Relaxed surfaces of NiRhAs (Pnma)

Miller indices refer to the conventional cell with roughly a = 6.0 Å, b = 3.8 Å, c = 7.2 Å. A slab's termination, or an adsorbate's site, needn't be the most stable one. Unless it was free, the lattice is the bulk crystal's, which may come from another functional.

A (210) slab with C added as an adsorbate (16 As, 1 C, 16 Ni and 16 Rh atoms), relaxed in RPBE with the first 24 atoms held:
49
Lattice="7.14 0 0 0 9.676 0 0 0 22.7064" pbc="T T F"
As 0.942 0.752 5.938
As 2.628 5.59 5.938
Rh 2.282 2.999 6.363
Rh 1.288 7.837 6.363
Ni 3.142 0.266 6.568
Ni 0.428 5.104 6.568
Ni 6.72 2.575 6.65
Ni 3.99 7.413 6.65
As 4.503 2.12 6.994
As 6.207 6.958 6.994
Rh 4.707 4.677 7.075
Rh 6.003 9.515 7.075
As 0.894 3.633 8.313
As 2.676 8.471 8.313
Rh 1.221 1.02 8.553
Rh 2.349 5.858 8.553
Ni 4.044 0.717 8.935
Ni 3.164 3.147 8.88
Ni 6.666 5.555 8.935
Ni 0.406 7.985 8.88
Rh 5.946 2.815 9.372
Rh 4.764 7.653 9.372
As 6.242 0.236 9.523
As 4.468 5.074 9.523
As 2.668 1.724 10.677
As 0.896 6.544 10.672
Rh 2.394 8.836 10.839
Rh 1.175 3.974 10.89
Ni 3.13 6.129 11.232
Ni 0.491 1.24 11.318
Ni 3.935 3.643 11.32
Ni 6.739 8.468 11.308
Rh 4.781 0.986 11.711
Rh 5.938 5.716 11.682
As 6.215 3.138 11.884
As 4.484 8.026 11.895
As 2.7 4.748 13.141
As 0.98 9.364 13.144
Rh 1.124 6.835 13.159
Rh 2.372 2.097 13.516
Ni 4.048 6.556 13.644
Ni 3.191 9.072 13.582
Ni 0.517 4.091 13.718
Ni 6.805 1.647 13.752
Rh 4.863 3.766 13.817
Rh 5.892 8.628 13.835
As 6.206 6.009 14.312
As 4.577 1.12 14.419
C 0.972 2.572 14.617

A (210) slab with C added as an adsorbate (16 As, 1 C, 16 Ni and 16 Rh atoms), relaxed in RPBE with the first 24 atoms held:
49
Lattice="7.14 0 0 0 9.676 0 0 0 22.7064" pbc="T T F"
As 0.942 0.752 5.938
As 2.628 5.59 5.938
Rh 2.282 2.999 6.363
Rh 1.288 7.837 6.363
Ni 3.142 0.266 6.568
Ni 0.428 5.104 6.568
Ni 6.72 2.575 6.65
Ni 3.99 7.413 6.65
As 4.503 2.12 6.994
As 6.207 6.958 6.994
Rh 4.707 4.677 7.075
Rh 6.003 9.515 7.075
As 0.894 3.633 8.313
As 2.676 8.471 8.313
Rh 1.221 1.02 8.553
Rh 2.349 5.858 8.553
Ni 4.044 0.717 8.935
Ni 3.164 3.147 8.88
Ni 6.666 5.555 8.935
Ni 0.406 7.985 8.88
Rh 5.946 2.815 9.372
Rh 4.764 7.653 9.372
As 6.242 0.236 9.523
As 4.468 5.074 9.523
As 2.663 1.741 10.683
As 0.903 6.568 10.675
Rh 1.201 3.972 10.852
Rh 2.382 8.86 10.863
Ni 0.458 1.268 11.317
Ni 3.978 3.648 11.33
Ni 3.091 6.083 11.256
Ni 6.746 8.501 11.303
Rh 5.922 5.789 11.636
Rh 4.772 0.937 11.719
As 4.467 7.985 11.845
As 6.239 3.178 11.912
Rh 1.165 7.028 13.13
Rh 2.406 2.192 13.205
As 2.596 4.777 13.215
As 1.023 9.602 13.235
Ni 0.397 4.284 13.554
Ni 4.011 6.604 13.625
Ni 3.301 9.221 13.577
Ni 6.451 1.628 13.698
Rh 4.839 3.952 13.83
Rh 5.948 8.626 13.806
C 4.852 0.581 13.887
As 6.21 6.091 14.287
As 4.093 1.984 15.067

A (210) slab (16 As, 16 Ni and 16 Rh atoms), relaxed in RPBE with the first 24 atoms held:
48
Lattice="7.14 0 0 0 9.676 0 0 0 22.7064" pbc="T T F"
As 0.942 0.752 5.938
As 2.628 5.59 5.938
Rh 2.282 2.999 6.363
Rh 1.288 7.837 6.363
Ni 3.142 0.266 6.568
Ni 0.428 5.104 6.568
Ni 6.72 2.575 6.65
Ni 3.99 7.413 6.65
As 4.503 2.12 6.994
As 6.207 6.958 6.994
Rh 4.707 4.677 7.075
Rh 6.003 9.515 7.075
As 0.894 3.633 8.313
As 2.676 8.471 8.313
Rh 1.221 1.02 8.553
Rh 2.349 5.858 8.553
Ni 4.044 0.717 8.935
Ni 3.164 3.147 8.88
Ni 6.666 5.555 8.935
Ni 0.406 7.985 8.88
Rh 5.946 2.815 9.372
Rh 4.764 7.653 9.372
As 6.242 0.236 9.523
As 4.468 5.074 9.523
As 2.671 1.728 10.683
As 0.898 6.566 10.683
Rh 1.194 3.985 10.836
Rh 2.376 8.824 10.835
Ni 0.474 1.246 11.271
Ni 3.976 3.655 11.328
Ni 3.095 6.084 11.271
Ni 6.734 8.492 11.327
Rh 4.79 0.942 11.652
Rh 5.92 5.779 11.651
As 6.244 3.168 11.895
As 4.465 8.006 11.895
Rh 2.432 2.123 13.132
Rh 1.137 6.961 13.132
As 2.635 4.68 13.213
As 0.934 9.518 13.212
Ni 6.712 1.696 13.639
Ni 0.418 4.224 13.557
Ni 3.997 6.534 13.638
Ni 3.151 9.062 13.557
Rh 4.855 3.802 13.845
Rh 5.853 8.643 13.845
As 4.512 1.212 14.268
As 6.196 6.051 14.267

A (210) slab with CH3 added as an adsorbate (16 As, 1 C, 3 H, 16 Ni and 16 Rh atoms), relaxed in RPBE with the first 24 atoms held:
52
Lattice="7.14 0 0 0 9.676 0 0 0 22.7064" pbc="T T F"
As 0.942 0.752 5.938
As 2.628 5.59 5.938
Rh 2.282 2.999 6.363
Rh 1.288 7.837 6.363
Ni 3.142 0.266 6.568
Ni 0.428 5.104 6.568
Ni 6.72 2.575 6.65
Ni 3.99 7.413 6.65
As 4.503 2.12 6.994
As 6.207 6.958 6.994
Rh 4.707 4.677 7.075
Rh 6.003 9.515 7.075
As 0.894 3.633 8.313
As 2.676 8.471 8.313
Rh 1.221 1.02 8.553
Rh 2.349 5.858 8.553
Ni 4.044 0.717 8.935
Ni 3.164 3.147 8.88
Ni 6.666 5.555 8.935
Ni 0.406 7.985 8.88
Rh 5.946 2.815 9.372
Rh 4.764 7.653 9.372
As 6.242 0.236 9.523
As 4.468 5.074 9.523
As 2.665 1.727 10.679
As 0.896 6.578 10.683
Rh 1.192 4 10.834
Rh 2.375 8.824 10.83
Ni 0.466 1.249 11.269
Ni 3.973 3.656 11.319
Ni 3.101 6.103 11.27
Ni 6.726 8.505 11.371
Rh 4.786 0.938 11.657
Rh 5.914 5.791 11.652
As 6.24 3.188 11.888
As 4.476 8.028 11.913
Rh 2.414 2.144 13.117
Rh 1.117 6.978 13.133
As 2.637 4.714 13.202
As 0.914 9.543 13.241
Ni 6.708 1.744 13.631
Ni 0.437 4.218 13.559
Ni 4.001 6.577 13.65
Ni 3.14 9.083 13.559
Rh 4.846 3.848 13.847
Rh 5.87 8.796 14.066
As 4.488 1.277 14.231
As 6.197 6.027 14.221
C 6.072 8.703 16.175
H 6.905 8.032 16.416
H 6.282 0.034 16.552
H 5.136 8.322 16.599

A (210) slab with CH3 added as an adsorbate (16 As, 1 C, 3 H, 16 Ni and 16 Rh atoms), relaxed in RPBE with the first 24 atoms held:
52
Lattice="7.14 0 0 0 9.676 0 0 0 22.7064" pbc="T T F"
As 0.942 0.752 5.938
As 2.628 5.59 5.938
Rh 2.282 2.999 6.363
Rh 1.288 7.837 6.363
Ni 3.142 0.266 6.568
Ni 0.428 5.104 6.568
Ni 6.72 2.575 6.65
Ni 3.99 7.413 6.65
As 4.503 2.12 6.994
As 6.207 6.958 6.994
Rh 4.707 4.677 7.075
Rh 6.003 9.515 7.075
As 0.894 3.633 8.313
As 2.676 8.471 8.313
Rh 1.221 1.02 8.553
Rh 2.349 5.858 8.553
Ni 4.044 0.717 8.935
Ni 3.164 3.147 8.88
Ni 6.666 5.555 8.935
Ni 0.406 7.985 8.88
Rh 5.946 2.815 9.372
Rh 4.764 7.653 9.372
As 6.242 0.236 9.523
As 4.468 5.074 9.523
As 2.682 1.719 10.678
As 0.904 6.559 10.668
Rh 1.187 4.006 10.837
Rh 2.385 8.828 10.915
Ni 0.469 1.263 11.251
Ni 3.984 3.639 11.312
Ni 3.121 6.087 11.301
Ni 6.731 8.485 11.298
Rh 4.767 0.878 11.708
Rh 5.899 5.809 11.694
As 6.247 3.155 11.884
As 4.472 7.995 11.928
Rh 2.463 2.075 13.137
Rh 1.129 6.942 13.086
As 2.649 4.654 13.185
As 0.982 9.515 13.172
Ni 6.742 1.684 13.626
Ni 0.446 4.182 13.553
Rh 4.866 3.81 13.821
Ni 3.968 6.574 13.785
Rh 5.916 8.644 13.827
Ni 3.181 8.961 13.803
As 4.548 1.257 14.273
As 6.249 6.011 14.254
C 3.266 7.773 15.48
H 3.401 6.672 15.647
H 2.24 7.975 15.816
H 3.99 8.264 16.139
